Relaxed structures: Im-3m Nb(110) on Pbam Ti9Se2(010)

12 cells of Nb(110) on 4 of Ti9Se2(010), with [001] along [100]; the film is strained by +3.1% and −0.7% in the plane and −1.5% along its normal. The learned potential PET-MAD placed the film on the substrate, for up to three pairs of terminations. DFT then relaxed up to 6 Å on each side of the interface, with the rest of the substrate held and the rest of the film rigid, and the same atoms of each slab alone.

The interface (Nb60Se16Ti72), relaxed in r2SCAN+rVV10:
148
Lattice="0 6.7962 0 -13.8753 0 0 0 0 38.4" pbc="T T F"
Se -12.144 6.756 6.783
Se -8.675 6.756 6.783
Se -5.207 6.756 6.783
Se -1.738 6.756 6.783
Ti -10.412 1.939 6.978
Ti -6.943 1.939 6.978
Ti -3.474 1.939 6.978
Ti -0.005 1.939 6.978
Ti -12.14 4.101 7.661
Ti -8.672 4.101 7.661
Ti -5.203 4.101 7.661
Ti -1.734 4.101 7.661
Ti -10.407 6.102 8.596
Ti -6.938 6.102 8.596
Ti -3.469 6.102 8.596
Ti 0 6.102 8.596
Ti -12.141 1.541 9.005
Ti -8.672 1.541 9.005
Ti -5.203 1.541 9.005
Ti -1.734 1.541 9.005
Ti -13.874 3.45 9.666
Ti -10.405 3.45 9.666
Ti -6.936 3.45 9.666
Ti -3.467 3.45 9.666
Ti -12.141 5.303 10.633
Ti -8.672 5.303 10.633
Ti -5.204 5.303 10.633
Ti -1.735 5.303 10.633
Ti -10.406 0.72 11.001
Ti -6.938 0.72 11.001
Ti -3.469 0.72 11.001
Ti 0 0.72 11.001
Ti -12.141 2.741 11.899
Ti -8.672 2.741 11.899
Ti -5.203 2.741 11.899
Ti -1.734 2.741 11.899
Se -12.141 0.122 12.78
Se -8.672 0.122 12.78
Se -5.203 0.122 12.78
Se -1.734 0.122 12.78
Ti -10.406 4.892 12.973
Ti -6.938 4.892 12.973
Ti -3.469 4.892 12.973
Ti 0 4.892 12.973
Ti -10.406 1.494 14.224
Ti -6.938 1.494 14.224
Ti -3.469 1.494 14.224
Ti 0 1.494 14.224
Se -12.141 3.52 14.417
Se -8.672 3.52 14.417
Se -5.203 3.52 14.417
Se -1.734 3.52 14.417
Ti -12.141 6.139 15.299
Ti -8.672 6.139 15.299
Ti -5.203 6.139 15.299
Ti -1.734 6.139 15.299
Ti -10.413 4.11 16.218
Ti -6.937 4.122 16.184
Ti -3.462 4.11 16.218
Ti 0 4.117 16.226
Ti -12.122 1.893 16.569
Ti -8.678 1.885 16.558
Ti -5.196 1.885 16.559
Ti -1.752 1.893 16.569
Ti 0 0.205 17.602
Ti -10.419 0.18 17.682
Ti -6.938 0.223 17.662
Ti -3.454 0.18 17.682
Ti -8.656 5.091 17.969
Ti -5.218 5.091 17.969
Ti -12.134 5.032 18.09
Ti -1.74 5.031 18.091
Ti -10.356 2.731 18.64
Ti -3.516 2.731 18.64
Ti -13.874 2.763 18.619
Ti -6.937 2.77 18.564
Ti -12.335 0.742 19.85
Ti -1.54 0.739 19.85
Ti -8.757 1.035 20.046
Ti -5.113 1.034 20.045
Ti -10.399 5.559 20.205
Ti -3.474 5.555 20.205
Ti -6.935 5.819 20.236
Se -8.559 3.733 20.265
Se -5.315 3.73 20.266
Ti -13.874 5.235 20.318
Se -12.039 3.386 20.452
Se -1.832 3.384 20.454
Nb -13.87 3.083 22.45
Nb -6.932 1.252 22.473
Nb -11.461 1.405 22.489
Nb -2.401 1.405 22.491
Nb -13.868 6.642 22.543
Nb -9.289 2.994 22.608
Nb -4.572 2.996 22.607
Nb -11.628 4.903 22.628
Nb -2.236 4.906 22.627
Nb -9.189 6.484 22.558
Nb -4.674 6.486 22.559
Nb -6.931 4.611 22.665
Nb -13.868 1.406 24.793
Nb -6.931 3.037 24.798
Nb -11.569 3.068 24.843
Nb -2.293 3.069 24.843
Nb -13.869 4.776 24.847
Nb -9.254 1.347 24.866
Nb -4.607 1.347 24.866
Nb -9.279 4.745 24.854
Nb -4.582 4.746 24.854
Nb -6.931 6.416 24.863
Nb -11.559 6.508 24.884
Nb -2.302 6.508 24.884
Nb -11.556 1.357 27.13
Nb -6.93 1.357 27.13
Nb -2.305 1.357 27.13
Nb -13.868 3.056 27.13
Nb -9.243 3.056 27.13
Nb -4.618 3.056 27.13
Nb -11.556 4.755 27.13
Nb -6.93 4.755 27.13
Nb -2.305 4.755 27.13
Nb -13.868 6.454 27.13
Nb -9.243 6.454 27.13
Nb -4.618 6.454 27.13
Nb -13.868 1.354 29.451
Nb -9.243 1.354 29.451
Nb -4.618 1.354 29.451
Nb -11.556 3.053 29.451
Nb -6.93 3.053 29.451
Nb -2.305 3.053 29.451
Nb -13.868 4.752 29.451
Nb -9.243 4.752 29.451
Nb -4.618 4.752 29.451
Nb -11.556 6.451 29.451
Nb -6.93 6.451 29.451
Nb -2.305 6.451 29.451
Nb -11.555 1.35 31.649
Nb -6.93 1.35 31.649
Nb -2.305 1.35 31.649
Nb -13.867 3.049 31.649
Nb -9.242 3.049 31.649
Nb -4.617 3.049 31.649
Nb -11.555 4.748 31.649
Nb -6.93 4.748 31.649
Nb -2.305 4.748 31.649
Nb -13.867 6.447 31.649
Nb -9.242 6.447 31.649
Nb -4.617 6.447 31.649

The strained slab of Im-3m Nb(110) alone (Nb60), relaxed in r2SCAN+rVV10:
60
Lattice="0 6.7962 0 -13.8753 0 0 0 0 22.4" pbc="T T F"
Nb -11.545 1.221 6.714
Nb -6.92 1.219 6.715
Nb -2.294 1.221 6.715
Nb -13.855 2.92 6.714
Nb -9.232 2.919 6.714
Nb -4.606 2.919 6.714
Nb -11.545 4.618 6.714
Nb -6.92 4.617 6.715
Nb -2.294 4.619 6.715
Nb -13.855 6.318 6.714
Nb -9.231 6.316 6.715
Nb -4.606 6.317 6.715
Nb -13.856 1.224 8.906
Nb -9.232 1.223 8.905
Nb -4.606 1.223 8.906
Nb -11.544 2.922 8.906
Nb -6.919 2.922 8.906
Nb -2.294 2.923 8.906
Nb -13.856 4.622 8.906
Nb -9.232 4.621 8.906
Nb -4.606 4.621 8.906
Nb -11.544 6.321 8.906
Nb -6.919 6.32 8.906
Nb -2.294 6.321 8.906
Nb -11.544 1.226 11.202
Nb -6.919 1.226 11.202
Nb -2.294 1.226 11.202
Nb -13.857 2.925 11.202
Nb -9.232 2.925 11.202
Nb -4.606 2.925 11.202
Nb -11.544 4.624 11.202
Nb -6.919 4.624 11.202
Nb -2.294 4.624 11.202
Nb -13.857 6.323 11.202
Nb -9.232 6.323 11.202
Nb -4.606 6.323 11.202
Nb -13.856 1.223 13.523
Nb -9.231 1.223 13.523
Nb -4.606 1.223 13.523
Nb -11.544 2.922 13.523
Nb -6.919 2.922 13.523
Nb -2.294 2.922 13.523
Nb -13.856 4.621 13.523
Nb -9.231 4.621 13.523
Nb -4.606 4.621 13.523
Nb -11.544 6.32 13.523
Nb -6.919 6.32 13.523
Nb -2.294 6.32 13.523
Nb -11.543 1.219 15.722
Nb -6.918 1.219 15.722
Nb -2.293 1.219 15.722
Nb -13.856 2.918 15.722
Nb -9.231 2.918 15.722
Nb -4.606 2.918 15.722
Nb -11.543 4.617 15.722
Nb -6.918 4.617 15.722
Nb -2.293 4.617 15.722
Nb -13.856 6.316 15.722
Nb -9.231 6.316 15.722
Nb -4.606 6.316 15.722
